Relaxed point defects in NaNO3 (R-3c)

Each is one defect in a periodic cell, named by the atoms that it adds and removes. Nearby atoms may have rearranged, and its site needn't be the most stable one. Unless it was free, the lattice is the bulk crystal's, which may come from another functional.

Na in place of one O atom (N16Na17O47, charge +2, atomic moments summing to 0.8 μB), loosely relaxed in r2SCAN+rVV10:
80
Lattice="-5.05 -8.7468 0 -10.1 0 0 -5.05 -2.9156 -10.7202" pbc="T T T"
Na -5.092 -2.918 -10.649
O -11.091 -6.476 -9.542
N -9.925 -6.005 -9.464
O -9.745 -4.757 -9.483
O -13.951 -10.285 -9.345
N -12.693 -10.272 -9.321
O -17.18 -9.169 -9.315
O -12.071 -9.18 -9.337
O -14.308 -6.834 -9.315
O -8.958 -6.788 -9.303
O -16.287 -5.915 -9.284
N -15.037 -5.807 -9.275
O -11.943 -2.594 -9.325
O -7.001 -2.617 -9.275
N -17.698 -10.301 -9.201
O -14.502 -4.658 -9.211
O -8.836 -10.419 -8.938
Na -12.258 -4.771 -8.833
Na -10.128 -8.543 -8.223
Na -7.79 -4.535 -8.225
Na -15.197 -8.716 -8.104
O -11.047 -10.431 -6.816
O -10.835 -4.094 -6.806
O -8.346 -8.357 -6.661
O -13.379 -8.159 -6.659
N -12.706 -7.101 -6.696
O -11.452 -7.137 -6.742
O -13.306 -5.973 -6.69
O -5.76 -3.879 -6.7
N -10.256 -2.961 -6.737
O -9.009 -2.884 -6.737
N -5.407 -2.725 -6.72
O -10.977 -1.92 -6.675
O -6.385 -7.399 -6.612
N -7.644 -7.307 -6.637
O -8.197 -6.175 -6.622
Na -13.083 -3.622 -6.452
Na -12.863 -10.05 -5.26
Na -10.091 -5.877 -5.257
Na -5.135 -6.018 -5.19
Na -7.402 -9.786 -5.026
O -13.867 -4.322 -4.243
O -11.972 -3.234 -4.172
O -6.969 -3.226 -4.178
O -4.49 -1.192 -4.205
N -10.089 -8.801 -4.1
O -11.343 -8.704 -4.098
N -12.607 -4.327 -4.05
N -7.622 -4.308 -4.075
O -9.377 -7.767 -4.009
O -7.01 -5.405 -4.002
O -8.88 -4.283 -4.047
N -15.067 -8.638 -3.88
O -14.259 -7.679 -3.939
O -9.605 -1.079 -3.912
O -6.2 -8.407 -3.826
O -11.997 -5.387 -3.812
Na -5.09 -2.923 -2.71
Na -7.571 -7.242 -2.555
Na -10.111 -2.904 -2.612
Na -12.529 -7.321 -2.543
O -5.598 -4.76 -1.403
O -3.146 -2.607 -1.41
N -2.531 -1.505 -1.357
O -6.336 -1.449 -1.358
O -3.174 -0.421 -1.394
O -10.755 -6.862 -1.26
O -5.657 -6.936 -1.261
O -13.838 -5.896 -1.256
O -8.801 -5.914 -1.322
N -4.996 -5.863 -1.309
N -10.053 -5.821 -1.293
O -10.594 -4.688 -1.283
O -8.207 -2.572 -1.299
N -7.597 -1.469 -1.319
O -1.274 -1.491 -1.271
O -8.242 -0.388 -1.284
Na -7.559 -4.506 -0.164
Na -10.09 -8.717 -0.106
Na -12.469 -4.426 -0.11
